Relaxed structures from a DFT study of the hcp Ru(0001) / 7 O atoms per nm² / hcp Ru(0001) junction

They can include metastable forms and reference structures, such as a clean host or a free molecule. Learned potentials proposed many of the starting structures, and made any amorphous part.

The stack (O4Ru88), relaxed in r2SCAN under constraints:
92
Lattice="8.1131 0 0 -4.0565 7.0261 0 0 0 33" pbc="T T F"
Ru 0 1.561 6.5
Ru 2.704 1.561 6.5
Ru 5.409 1.561 6.5
Ru -1.352 3.903 6.5
Ru 1.352 3.903 6.5
Ru 4.057 3.903 6.5
Ru -2.704 6.245 6.5
Ru 0 6.245 6.5
Ru 2.704 6.245 6.5
Ru 0 0 8.631
Ru 2.704 0 8.631
Ru 5.409 0 8.631
Ru -1.352 2.342 8.631
Ru 1.352 2.342 8.631
Ru 4.057 2.342 8.631
Ru -2.704 4.684 8.631
Ru 0 4.684 8.631
Ru 2.704 4.684 8.631
Ru 2.705 1.562 10.732
Ru -1.351 3.904 10.748
Ru 2.704 6.245 10.734
Ru 0.002 1.562 10.763
Ru 5.404 1.56 10.762
Ru 1.352 3.902 10.763
Ru 4.052 3.902 10.757
Ru -2.706 6.251 10.756
Ru 0 6.25 10.763
Ru 0.049 0.025 12.902
Ru 2.707 0.001 12.894
Ru 5.372 0.022 12.924
Ru -1.355 2.349 12.89
Ru 1.347 2.345 12.917
Ru 4.057 2.341 12.894
Ru 2.708 4.629 12.901
Ru -2.687 4.675 12.901
Ru -0.007 4.683 12.889
O 2.733 6.229 14.026
Ru -1.37 3.914 15.021
Ru 4.116 3.855 15.037
Ru -2.633 6.218 15.037
Ru 0.086 1.601 15.066
Ru 2.705 1.561 15.074
Ru 5.31 1.622 15.052
Ru 1.362 3.809 15.066
Ru -0.101 6.301 15.052
O 6.72 0.682 16.139
O 1.42 5.551 16.137
Ru 2.659 0.016 17.239
Ru -1.335 2.425 17.21
Ru 4.024 2.378 17.239
Ru -0.06 4.633 17.21
Ru 2.83 4.612 17.225
Ru -2.679 4.673 17.203
Ru -3.928 6.959 17.224
Ru 1.397 2.32 17.256
O 5.407 0.004 18.25
Ru 0.033 1.55 19.387
Ru 2.714 1.559 19.376
Ru 5.431 1.604 19.375
Ru -1.321 3.889 19.36
Ru 1.382 3.884 19.387
Ru 4.082 3.893 19.382
Ru -2.68 6.233 19.382
Ru -0.023 6.209 19.375
Ru 2.768 6.211 19.352
Ru -1.325 2.332 21.513
Ru 1.378 2.33 21.528
Ru 4.087 2.331 21.52
Ru -2.679 4.672 21.544
Ru 0.025 4.671 21.513
Ru 2.736 4.673 21.514
Ru -4.03 7.009 21.513
Ru -1.324 7.009 21.52
Ru 1.379 7.014 21.543
Ru 0.027 1.549 23.645
Ru 2.731 1.549 23.645
Ru 5.435 1.549 23.645
Ru -1.326 3.891 23.645
Ru 1.379 3.891 23.645
Ru 4.083 3.891 23.645
Ru -2.678 6.233 23.645
Ru 0.027 6.233 23.645
Ru 2.731 6.233 23.645
Ru -1.326 2.33 25.776
Ru 1.379 2.33 25.776
Ru 4.083 2.33 25.776
Ru -2.678 4.672 25.776
Ru 0.027 4.672 25.776
Ru 2.731 4.672 25.776
Ru -4.03 7.014 25.776
Ru -1.326 7.014 25.776
Ru 1.379 7.014 25.776

The stack (O4Ru88), relaxed in r2SCAN under constraints:
92
Lattice="8.1131 0 0 -4.0565 7.0261 0 0 0 33" pbc="T T F"
Ru 0 1.561 6.5
Ru 2.704 1.561 6.5
Ru 5.409 1.561 6.5
Ru -1.352 3.903 6.5
Ru 1.352 3.903 6.5
Ru 4.057 3.903 6.5
Ru -2.704 6.245 6.5
Ru 0 6.245 6.5
Ru 2.704 6.245 6.5
Ru 0 0 8.631
Ru 2.704 0 8.631
Ru 5.409 0 8.631
Ru -1.352 2.342 8.631
Ru 1.352 2.342 8.631
Ru 4.057 2.342 8.631
Ru -2.704 4.684 8.631
Ru 0 4.684 8.631
Ru 2.704 4.684 8.631
Ru 2.706 1.561 10.732
Ru -1.352 3.904 10.746
Ru 2.704 6.246 10.735
Ru 0.002 1.562 10.763
Ru 5.405 1.561 10.761
Ru 1.352 3.902 10.763
Ru 4.052 3.904 10.757
Ru -2.708 6.249 10.757
Ru 0 6.249 10.762
Ru 0.051 0.023 12.906
Ru 5.374 0.021 12.918
Ru 1.349 2.344 12.916
Ru 4.057 2.345 12.892
Ru -1.353 2.352 12.89
Ru 2.711 4.629 12.905
Ru -2.685 4.674 12.907
Ru -0.007 4.681 12.889
Ru -1.354 7.025 12.892
O 2.732 6.23 14.026
Ru 5.323 1.63 15.028
Ru -1.368 3.912 15.033
Ru -0.103 6.285 15.029
Ru 0.093 1.598 15.067
Ru 2.714 1.555 15.062
Ru 1.368 3.803 15.067
Ru 4.116 3.85 15.051
Ru -2.629 6.219 15.05
O 6.717 0.686 16.129
O 1.416 5.552 16.125
Ru -1.309 2.416 17.229
Ru -0.039 4.614 17.228
Ru 2.815 4.642 17.246
Ru -2.681 4.673 17.213
Ru -3.96 6.956 17.245
Ru 2.687 0.006 17.251
Ru 1.399 2.319 17.263
Ru 4.046 2.359 17.251
O 4.77 0.373 17.825
Ru 5.428 1.548 19.345
Ru 0.025 6.239 19.343
Ru 0.024 1.525 19.385
Ru 2.708 1.562 19.407
Ru -1.316 3.886 19.371
Ru 1.398 3.904 19.385
Ru 4.093 3.897 19.394
Ru -2.679 6.222 19.393
Ru 2.769 6.21 19.418
Ru -1.31 2.329 21.514
Ru 1.391 2.323 21.525
Ru 4.105 2.32 21.528
Ru -2.663 4.664 21.534
Ru 0.035 4.66 21.514
Ru 2.742 4.664 21.529
Ru -4.017 7.009 21.529
Ru -1.305 7 21.528
Ru 1.398 7.003 21.517
Ru 0.044 1.539 23.643
Ru 2.749 1.539 23.643
Ru 5.453 1.539 23.643
Ru -1.308 3.881 23.643
Ru 1.397 3.881 23.643
Ru 4.101 3.881 23.643
Ru -2.66 6.223 23.643
Ru 0.044 6.223 23.643
Ru 2.749 6.223 23.643
Ru -1.308 2.32 25.774
Ru 1.397 2.32 25.774
Ru 4.101 2.32 25.774
Ru -2.66 4.662 25.774
Ru 0.044 4.662 25.774
Ru 2.749 4.662 25.774
Ru -4.012 7.004 25.774
Ru -1.308 7.004 25.774
Ru 1.397 7.004 25.774

The stack (O4Ru88), relaxed in r2SCAN under constraints:
92
Lattice="8.1131 0 0 -4.0565 7.0261 0 0 0 33" pbc="T T F"
Ru 0 1.561 6.5
Ru 2.704 1.561 6.5
Ru 5.409 1.561 6.5
Ru -1.352 3.903 6.5
Ru 1.352 3.903 6.5
Ru 4.057 3.903 6.5
Ru -2.704 6.245 6.5
Ru 0 6.245 6.5
Ru 2.704 6.245 6.5
Ru 0 0 8.631
Ru 2.704 0 8.631
Ru 5.409 0 8.631
Ru -1.352 2.342 8.631
Ru 1.352 2.342 8.631
Ru 4.057 2.342 8.631
Ru -2.704 4.684 8.631
Ru 0 4.684 8.631
Ru 2.704 4.684 8.631
Ru 2.702 1.561 10.735
Ru 2.704 6.245 10.738
Ru 0.004 1.561 10.763
Ru 5.409 1.561 10.767
Ru -1.352 3.904 10.755
Ru 1.356 3.905 10.762
Ru 4.058 3.903 10.767
Ru -2.704 6.249 10.763
Ru 0.004 6.249 10.761
Ru 0.037 0.022 12.922
Ru 2.703 0.001 12.889
Ru 5.365 0.021 12.912
Ru -1.347 2.347 12.897
Ru 1.352 2.342 12.889
Ru 4.057 2.343 12.902
Ru 2.701 4.636 12.91
Ru -2.698 4.687 12.895
Ru -0.015 4.676 12.902
O 2.684 6.234 14.05
Ru 0.093 1.622 15.036
Ru 5.326 1.616 15.042
Ru 1.296 3.849 15.034
Ru 4.063 3.806 15.043
Ru -1.341 3.911 15.025
Ru -0.076 6.225 15.035
Ru -2.606 6.296 15.036
Ru 2.706 1.564 15.057
O 6.778 0.731 16.187
O 4.021 5.507 16.188
Ru -0.018 4.676 17.185
Ru 2.788 0.018 17.263
Ru 4.013 2.32 17.308
Ru -1.368 2.422 17.278
Ru 1.407 2.411 17.263
Ru -2.643 4.634 17.278
Ru 2.595 4.608 17.285
Ru 1.228 6.974 17.284
O 0.018 0.013 18.311
Ru 1.403 0.813 19.439
Ru 4.071 0.768 19.431
Ru 6.735 0.806 19.449
Ru 0.005 3.136 19.43
Ru 2.699 3.145 19.432
Ru 5.433 3.138 19.407
Ru 4.064 5.434 19.449
Ru -1.341 5.466 19.431
Ru 1.343 5.461 19.426
Ru 0.008 0.008 21.601
Ru 2.711 0.01 21.561
Ru 5.416 0.012 21.57
Ru -1.349 2.346 21.566
Ru 1.362 2.348 21.561
Ru 4.063 2.348 21.591
Ru -2.701 4.689 21.565
Ru 0.007 4.691 21.559
Ru 2.715 4.688 21.569
Ru 1.361 0.787 23.695
Ru 4.065 0.787 23.695
Ru 6.769 0.787 23.695
Ru 0.008 3.129 23.695
Ru 2.713 3.129 23.695
Ru 5.417 3.129 23.695
Ru -1.344 5.471 23.695
Ru 1.361 5.471 23.695
Ru 4.065 5.471 23.695
Ru 0.008 0.007 25.826
Ru 2.713 0.007 25.826
Ru 5.417 0.007 25.826
Ru -1.344 2.349 25.826
Ru 1.361 2.349 25.826
Ru 4.065 2.349 25.826
Ru -2.696 4.691 25.826
Ru 0.008 4.691 25.826
Ru 2.713 4.691 25.826

The stack (O4Ru89), relaxed in r2SCAN under constraints:
93
Lattice="8.1131 0 0 -4.0565 7.0261 0 0 0 33" pbc="T T F"
Ru 0 1.561 6.5
Ru 2.704 1.561 6.5
Ru 5.409 1.561 6.5
Ru -1.352 3.903 6.5
Ru 1.352 3.903 6.5
Ru 4.057 3.903 6.5
Ru -2.704 6.245 6.5
Ru 0 6.245 6.5
Ru 2.704 6.245 6.5
Ru 0 0 8.631
Ru 2.704 0 8.631
Ru 5.409 0 8.631
Ru -1.352 2.342 8.631
Ru 1.352 2.342 8.631
Ru 4.057 2.342 8.631
Ru -2.704 4.684 8.631
Ru 0 4.684 8.631
Ru 2.704 4.684 8.631
Ru -0.006 1.565 10.764
Ru 2.704 1.576 10.751
Ru 5.414 1.565 10.764
Ru -1.352 3.896 10.764
Ru 1.358 3.906 10.766
Ru 4.051 3.906 10.766
Ru -2.717 6.238 10.751
Ru 0.013 6.237 10.751
Ru 2.704 6.239 10.766
Ru 2.704 -0.001 12.802
Ru 5.449 0.013 12.893
Ru 8.072 0.013 12.893
Ru -1.352 2.342 12.946
Ru 1.32 2.371 12.893
Ru 4.089 2.371 12.893
Ru 0.009 4.642 12.892
Ru 5.4 4.642 12.892
Ru 2.704 4.684 12.957
Ru 2.704 1.561 14.801
Ru -2.702 6.247 14.801
Ru -0.003 6.247 14.801
Ru -0.024 1.575 15.121
Ru 5.433 1.575 15.121
Ru -1.352 3.874 15.121
Ru 1.354 3.903 15.135
Ru 4.055 3.903 15.135
Ru 2.704 6.245 15.135
O 2.704 1.402 16.688
O -2.569 6.323 16.688
O -0.136 6.323 16.688
Ru -1.352 2.342 17.308
Ru 2.704 4.685 17.361
Ru 5.491 0.054 17.479
Ru 8.031 0.054 17.479
Ru 1.265 2.388 17.478
Ru 4.144 2.388 17.478
Ru -0.005 4.585 17.481
Ru 5.413 4.585 17.481
O 2.704 -0.001 18.653
Ru -0.021 1.574 19.6
Ru 5.429 1.574 19.6
Ru -1.352 3.88 19.599
Ru 1.348 3.901 19.575
Ru 4.061 3.901 19.575
Ru 2.704 6.253 19.575
Ru 2.704 1.642 19.657
Ru -2.774 6.206 19.658
Ru 0.07 6.206 19.658
Ru 2.704 0 21.777
Ru -1.352 2.342 21.766
Ru 1.348 2.353 21.76
Ru 4.06 2.353 21.76
Ru 0.008 4.676 21.76
Ru 2.704 4.684 21.794
Ru 5.401 4.676 21.76
Ru 1.363 7.025 21.76
Ru 4.045 7.025 21.76
Ru 0 1.562 23.887
Ru 2.704 1.562 23.887
Ru 5.408 1.562 23.887
Ru -1.352 3.904 23.887
Ru 1.352 3.904 23.887
Ru 4.056 3.904 23.887
Ru -2.705 6.246 23.887
Ru 0 6.246 23.887
Ru 2.704 6.246 23.887
Ru 0 0.001 26.018
Ru 2.704 0.001 26.018
Ru 5.408 0.001 26.018
Ru -1.352 2.343 26.018
Ru 1.352 2.343 26.018
Ru 4.056 2.343 26.018
Ru -2.705 4.685 26.018
Ru 0 4.685 26.018
Ru 2.704 4.685 26.018

The stack (O4Ru88), relaxed in r2SCAN under constraints:
92
Lattice="8.1131 0 0 -4.0565 7.0261 0 0 0 33" pbc="T T F"
Ru 0 1.561 6.5
Ru 2.704 1.561 6.5
Ru 5.409 1.561 6.5
Ru -1.352 3.903 6.5
Ru 1.352 3.903 6.5
Ru 4.057 3.903 6.5
Ru -2.704 6.245 6.5
Ru 0 6.245 6.5
Ru 2.704 6.245 6.5
Ru 0 0 8.631
Ru 2.704 0 8.631
Ru 5.409 0 8.631
Ru -1.352 2.342 8.631
Ru 1.352 2.342 8.631
Ru 4.057 2.342 8.631
Ru -2.704 4.684 8.631
Ru 0 4.684 8.631
Ru 2.704 4.684 8.631
Ru 2.708 1.559 10.739
Ru 5.416 1.56 10.743
Ru -1.347 3.901 10.747
Ru 4.052 3.905 10.746
Ru -2.709 6.248 10.746
Ru 0.005 6.24 10.744
Ru 0.009 1.563 10.761
Ru 1.355 3.895 10.76
Ru 2.702 6.247 10.759
Ru 2.718 0.001 12.876
Ru 5.389 0.012 12.852
Ru 1.363 2.337 12.901
Ru 4.063 2.331 12.875
Ru 6.76 2.322 12.888
Ru -2.663 4.661 12.873
Ru 0.02 4.696 12.888
Ru 2.733 4.678 12.936
Ru -4.037 7.006 12.939
O 3.4 5.843 14.463
Ru 2.735 1.544 15.048
Ru 0.091 1.606 15.046
Ru 5.357 1.588 15.004
Ru 1.361 3.802 15.046
Ru -1.351 3.902 15.024
Ru 4.112 3.856 15.037
Ru -2.636 6.22 15.037
Ru -0.051 6.278 15.005
O 6.741 0.675 16.139
O 1.437 5.537 16.133
Ru 1.416 2.309 17.247
Ru -1.296 2.41 17.225
Ru 4.066 2.355 17.234
Ru -0.026 4.606 17.225
Ru -2.67 4.667 17.223
Ru -1.356 7.018 17.235
Ru 2.821 4.624 17.268
Ru -3.941 6.96 17.266
O 4.778 0.369 17.808
Ru 5.445 1.534 19.335
Ru 0.046 6.232 19.333
Ru 0.045 1.516 19.383
Ru 2.728 1.551 19.398
Ru -1.298 3.875 19.37
Ru 1.418 3.89 19.383
Ru 4.115 3.881 19.396
Ru -2.654 6.211 19.395
Ru 2.789 6.199 19.419
Ru -1.29 2.317 21.511
Ru 1.412 2.311 21.524
Ru 4.126 2.306 21.525
Ru 0.056 4.649 21.511
Ru -2.642 4.652 21.532
Ru 2.762 4.652 21.528
Ru -3.996 6.998 21.527
Ru -1.283 6.989 21.525
Ru 1.42 6.991 21.512
Ru 0.066 1.527 23.64
Ru 2.77 1.527 23.64
Ru 5.474 1.527 23.64
Ru -1.287 3.869 23.64
Ru 1.418 3.869 23.64
Ru 4.122 3.869 23.64
Ru -2.639 6.211 23.64
Ru 0.066 6.211 23.64
Ru 2.77 6.211 23.64
Ru -1.287 2.308 25.771
Ru 1.418 2.308 25.771
Ru 4.122 2.308 25.771
Ru -2.639 4.65 25.771
Ru 0.066 4.65 25.771
Ru 2.77 4.65 25.771
Ru -3.991 6.992 25.771
Ru -1.287 6.992 25.771
Ru 1.418 6.992 25.771

The stack (O4Ru89), relaxed in r2SCAN under constraints:
93
Lattice="8.1131 0 0 -4.0565 7.0261 0 0 0 33" pbc="T T F"
Ru 0 1.561 6.5
Ru 2.704 1.561 6.5
Ru 5.409 1.561 6.5
Ru -1.352 3.903 6.5
Ru 1.352 3.903 6.5
Ru 4.057 3.903 6.5
Ru -2.704 6.245 6.5
Ru 0 6.245 6.5
Ru 2.704 6.245 6.5
Ru 0 0 8.631
Ru 2.704 0 8.631
Ru 5.409 0 8.631
Ru -1.352 2.342 8.631
Ru 1.352 2.342 8.631
Ru 4.057 2.342 8.631
Ru -2.704 4.684 8.631
Ru 0 4.684 8.631
Ru 2.704 4.684 8.631
Ru -0.01 1.554 10.755
Ru 2.715 1.554 10.755
Ru 5.409 1.559 10.765
Ru -1.355 3.905 10.763
Ru 1.352 3.914 10.755
Ru 4.06 3.905 10.763
Ru -2.704 6.24 10.763
Ru 0.002 6.246 10.765
Ru 2.703 6.246 10.765
Ru 1.352 2.342 12.828
Ru 5.409 0 12.924
Ru 4.088 2.349 12.898
Ru 6.73 2.349 12.898
Ru -2.704 4.684 12.942
Ru -0.022 4.707 12.898
Ru 2.727 4.707 12.898
Ru -1.343 6.995 12.898
Ru 4.047 6.995 12.898
Ru 0.004 1.563 14.845
Ru 2.7 1.563 14.845
Ru 1.352 3.9 14.845
Ru 5.409 1.561 15.097
Ru -1.367 3.911 15.078
Ru 4.072 3.911 15.079
Ru -2.704 6.227 15.079
Ru 0.001 6.246 15.099
Ru 2.703 6.246 15.099
O 0.126 1.631 16.745
O 2.579 1.631 16.745
O 1.352 3.756 16.746
Ru -2.704 4.683 17.256
Ru 1.352 7.023 17.289
Ru 4.181 2.446 17.429
Ru 6.637 2.446 17.429
Ru -0.155 4.736 17.428
Ru 2.86 4.736 17.428
Ru -1.381 6.863 17.429
Ru 4.086 6.863 17.429
O 1.352 2.339 18.626
Ru 1.352 0.701 19.635
Ru 4.072 0.771 19.574
Ru 6.746 0.771 19.574
Ru 5.409 3.111 19.579
Ru -0.066 3.159 19.633
Ru 2.771 3.159 19.633
Ru -1.344 5.466 19.578
Ru 1.352 5.481 19.573
Ru 4.049 5.467 19.578
Ru 4.063 2.337 21.732
Ru 6.755 2.337 21.732
Ru 0 4.689 21.732
Ru 2.705 4.689 21.732
Ru 5.409 4.682 21.746
Ru -1.345 7.019 21.732
Ru 1.352 7.023 21.695
Ru 4.05 7.019 21.732
Ru 1.352 2.339 21.776
Ru 1.352 0.779 23.857
Ru 4.057 0.779 23.857
Ru 6.761 0.779 23.857
Ru 0 3.121 23.857
Ru 2.705 3.121 23.857
Ru 5.409 3.121 23.857
Ru -1.352 5.463 23.857
Ru 1.352 5.463 23.857
Ru 4.057 5.463 23.857
Ru 1.352 2.34 25.988
Ru 4.057 2.34 25.988
Ru 6.761 2.34 25.988
Ru 0 4.682 25.988
Ru 2.705 4.682 25.988
Ru 5.409 4.682 25.988
Ru -1.352 7.024 25.988
Ru 1.352 7.024 25.988
Ru 4.057 7.024 25.988

The stack (O4Ru88), relaxed in r2SCAN under constraints:
92
Lattice="8.1131 0 0 -4.0565 7.0261 0 0 0 33" pbc="T T F"
Ru 0 1.561 6.5
Ru 2.704 1.561 6.5
Ru 5.409 1.561 6.5
Ru -1.352 3.903 6.5
Ru 1.352 3.903 6.5
Ru 4.057 3.903 6.5
Ru -2.704 6.245 6.5
Ru 0 6.245 6.5
Ru 2.704 6.245 6.5
Ru 0 0 8.631
Ru 2.704 0 8.631
Ru 5.409 0 8.631
Ru -1.352 2.342 8.631
Ru 1.352 2.342 8.631
Ru 4.057 2.342 8.631
Ru -2.704 4.684 8.631
Ru 0 4.684 8.631
Ru 2.704 4.684 8.631
Ru -0.007 1.56 10.745
Ru 2.7 1.558 10.741
Ru 1.356 3.905 10.749
Ru -2.709 6.24 10.746
Ru 0.004 6.248 10.749
Ru 5.401 1.562 10.764
Ru -1.357 3.901 10.755
Ru 4.054 3.895 10.765
Ru 2.706 6.246 10.763
Ru 0.021 0.013 12.852
Ru 2.688 0.003 12.877
Ru 1.347 2.328 12.876
Ru 4.044 2.335 12.89
Ru 6.766 2.32 12.892
Ru -0.036 4.664 12.87
Ru 2.681 4.682 12.935
Ru 5.391 4.7 12.891
Ru 1.339 7.007 12.939
O 2.006 5.841 14.487
Ru 2.683 1.55 15.047
Ru 0.054 1.576 15.01
Ru 5.33 1.623 15.021
Ru 4.07 3.806 15.022
Ru -1.358 3.899 15.015
Ru 1.305 3.86 15.021
Ru -0.062 6.226 15.022
Ru -2.664 6.285 15.011
O 6.752 0.718 16.196
O 3.996 5.49 16.197
Ru 2.774 0.002 17.243
Ru 1.386 2.405 17.244
Ru -0.037 4.665 17.198
Ru 3.992 2.307 17.295
Ru -1.381 2.416 17.276
Ru -2.656 4.625 17.275
Ru 2.584 4.592 17.306
Ru 1.21 6.971 17.306
O -0.001 0.001 18.308
Ru 1.385 0.802 19.431
Ru 4.048 0.759 19.421
Ru 6.717 0.795 19.447
Ru -0.013 3.124 19.424
Ru 2.679 3.128 19.421
Ru 5.415 3.127 19.403
Ru 1.324 5.45 19.426
Ru 4.047 5.422 19.448
Ru -1.359 5.455 19.425
Ru 2.692 0 21.555
Ru 5.396 0 21.569
Ru 1.344 2.335 21.555
Ru 4.044 2.337 21.587
Ru 6.744 2.334 21.561
Ru -0.013 4.679 21.555
Ru 2.696 4.675 21.569
Ru 5.392 4.676 21.561
Ru 4.047 7.023 21.596
Ru 1.342 0.775 23.692
Ru 4.046 0.775 23.692
Ru 6.75 0.775 23.692
Ru -0.011 3.117 23.692
Ru 2.694 3.117 23.692
Ru 5.398 3.117 23.692
Ru -1.363 5.459 23.692
Ru 1.342 5.459 23.692
Ru 4.046 5.459 23.692
Ru 1.342 2.337 25.823
Ru 4.046 2.337 25.823
Ru 6.75 2.337 25.823
Ru -0.011 4.679 25.823
Ru 2.694 4.679 25.823
Ru 5.398 4.679 25.823
Ru -1.363 7.021 25.823
Ru 1.342 7.021 25.823
Ru 4.046 7.021 25.823

The stack (O4Ru89), relaxed in r2SCAN under constraints:
93
Lattice="8.1131 0 0 -4.0565 7.0261 0 0 0 33" pbc="T T F"
Ru 0 1.561 6.5
Ru 2.704 1.561 6.5
Ru 5.409 1.561 6.5
Ru -1.352 3.903 6.5
Ru 1.352 3.903 6.5
Ru 4.057 3.903 6.5
Ru -2.704 6.245 6.5
Ru 0 6.245 6.5
Ru 2.704 6.245 6.5
Ru 0 0 8.631
Ru 2.704 0 8.631
Ru 5.409 0 8.631
Ru -1.352 2.342 8.631
Ru 1.352 2.342 8.631
Ru 4.057 2.342 8.631
Ru -2.704 4.684 8.631
Ru 0 4.684 8.631
Ru 2.704 4.684 8.631
Ru 0.005 1.563 10.746
Ru 5.404 1.563 10.746
Ru 2.704 6.238 10.747
Ru 2.704 1.557 10.762
Ru -1.352 3.911 10.767
Ru 1.348 3.904 10.761
Ru 4.061 3.904 10.761
Ru -2.697 6.239 10.767
Ru -0.008 6.239 10.767
Ru -1.352 2.373 12.851
Ru 1.386 2.361 12.896
Ru 4.022 2.361 12.895
Ru 2.704 4.643 12.894
Ru -2.701 4.685 12.931
Ru -0.003 4.685 12.931
Ru -4.03 7.01 12.85
Ru -1.352 7.022 12.929
Ru 1.325 7.01 12.85
Ru 0 1.56 14.817
Ru 5.408 1.56 14.818
Ru 2.704 6.241 14.817
Ru 2.704 1.576 15.124
Ru -1.352 3.941 15.134
Ru 1.367 3.89 15.123
Ru 4.041 3.891 15.123
Ru -2.67 6.224 15.135
Ru -0.035 6.224 15.134
O -0.113 1.496 16.702
O 5.521 1.496 16.702
O 2.704 6.376 16.702
Ru -1.352 5.464 17.349
Ru 2.704 3.121 17.435
Ru 1.439 0.725 17.519
Ru 3.969 0.725 17.519
Ru -0.004 3.226 17.52
Ru 5.412 3.226 17.52
Ru 1.26 5.417 17.519
Ru 4.148 5.417 17.519
O 6.761 0.781 18.671
Ru 2.704 1.552 19.608
Ru -1.352 3.923 19.636
Ru 1.346 3.906 19.609
Ru 4.062 3.906 19.609
Ru -2.687 6.234 19.638
Ru -0.018 6.234 19.638
Ru 0.065 1.598 19.694
Ru 5.343 1.598 19.694
Ru 2.704 6.169 19.693
Ru 1.363 0.783 21.795
Ru 4.045 0.783 21.795
Ru 6.761 0.78 21.812
Ru 0.008 3.13 21.795
Ru 2.704 3.122 21.833
Ru 5.4 3.13 21.795
Ru -1.352 5.464 21.791
Ru 1.349 5.453 21.794
Ru 4.059 5.453 21.794
Ru 0 1.56 23.924
Ru 2.704 1.56 23.924
Ru 5.408 1.56 23.924
Ru -1.353 3.902 23.924
Ru 1.352 3.902 23.924
Ru 4.056 3.902 23.924
Ru -2.705 6.244 23.924
Ru 0 6.244 23.924
Ru 2.704 6.244 23.924
Ru 1.352 0.779 26.055
Ru 4.056 0.779 26.055
Ru 6.761 0.779 26.055
Ru 0 3.121 26.055
Ru 2.704 3.121 26.055
Ru 5.408 3.121 26.055
Ru -1.353 5.463 26.055
Ru 1.352 5.463 26.055
Ru 4.056 5.463 26.055

The stack (O4Ru88), relaxed in r2SCAN under constraints:
92
Lattice="8.1131 0 0 -4.0565 7.0261 0 0 0 33" pbc="T T F"
Ru 0 1.561 6.5
Ru 2.704 1.561 6.5
Ru 5.409 1.561 6.5
Ru -1.352 3.903 6.5
Ru 1.352 3.903 6.5
Ru 4.057 3.903 6.5
Ru -2.704 6.245 6.5
Ru 0 6.245 6.5
Ru 2.704 6.245 6.5
Ru 0 0 8.631
Ru 2.704 0 8.631
Ru 5.409 0 8.631
Ru -1.352 2.342 8.631
Ru 1.352 2.342 8.631
Ru 4.057 2.342 8.631
Ru -2.704 4.684 8.631
Ru 0 4.684 8.631
Ru 2.704 4.684 8.631
Ru 1.352 3.904 10.736
Ru -2.704 6.242 10.73
Ru -0.001 1.561 10.758
Ru 2.705 1.561 10.758
Ru 5.409 1.559 10.757
Ru -1.357 3.903 10.766
Ru 4.061 3.903 10.766
Ru -0.004 6.245 10.759
Ru 2.708 6.245 10.759
Ru 0.007 0.006 12.887
Ru 2.697 0.006 12.887
Ru 5.409 0.013 12.9
Ru 1.352 2.291 12.896
Ru 4.065 2.335 12.906
Ru 6.752 2.335 12.906
Ru -0.053 4.711 12.907
Ru 2.757 4.711 12.907
Ru 5.409 4.672 12.911
O 1.352 3.9 14.002
Ru 0.011 1.471 15.042
Ru 2.693 1.471 15.042
Ru -0.137 6.34 15.011
Ru 2.841 6.339 15.011
Ru 5.409 1.545 15.057
Ru -1.441 3.927 15.076
Ru 4.145 3.927 15.077
Ru -2.704 6.255 15.103
O 1.352 5.398 15.979
O 0.091 3.127 16.195
O 2.613 3.127 16.195
Ru 0.028 0.002 17.306
Ru 2.676 0.002 17.306
Ru 5.409 0.061 17.298
Ru 4.116 2.305 17.289
Ru 6.701 2.305 17.289
Ru -2.704 4.742 17.303
Ru -0.09 4.776 17.367
Ru 2.794 4.776 17.367
Ru 0.027 1.608 19.425
Ru 2.677 1.608 19.426
Ru 5.409 1.597 19.425
Ru -1.346 3.932 19.447
Ru 4.05 3.932 19.447
Ru -2.705 6.295 19.44
Ru -0.009 6.296 19.445
Ru 2.713 6.296 19.445
Ru 1.352 3.94 19.45
Ru 1.352 2.387 21.55
Ru 5.408 0.045 21.58
Ru 0.001 0.054 21.574
Ru 2.703 0.054 21.574
Ru -1.348 2.382 21.574
Ru 4.052 2.382 21.574
Ru -2.705 4.727 21.563
Ru 0 4.731 21.574
Ru 2.704 4.731 21.574
Ru 0 1.607 23.693
Ru 2.704 1.607 23.693
Ru 5.408 1.607 23.693
Ru -1.352 3.949 23.693
Ru 1.352 3.949 23.693
Ru 4.056 3.949 23.693
Ru -2.705 6.291 23.693
Ru 0 6.291 23.693
Ru 2.704 6.291 23.693
Ru 0 0.046 25.824
Ru 2.704 0.046 25.824
Ru 5.408 0.046 25.824
Ru -1.352 2.388 25.824
Ru 1.352 2.388 25.824
Ru 4.056 2.388 25.824
Ru -2.705 4.73 25.824
Ru 0 4.73 25.824
Ru 2.704 4.73 25.824
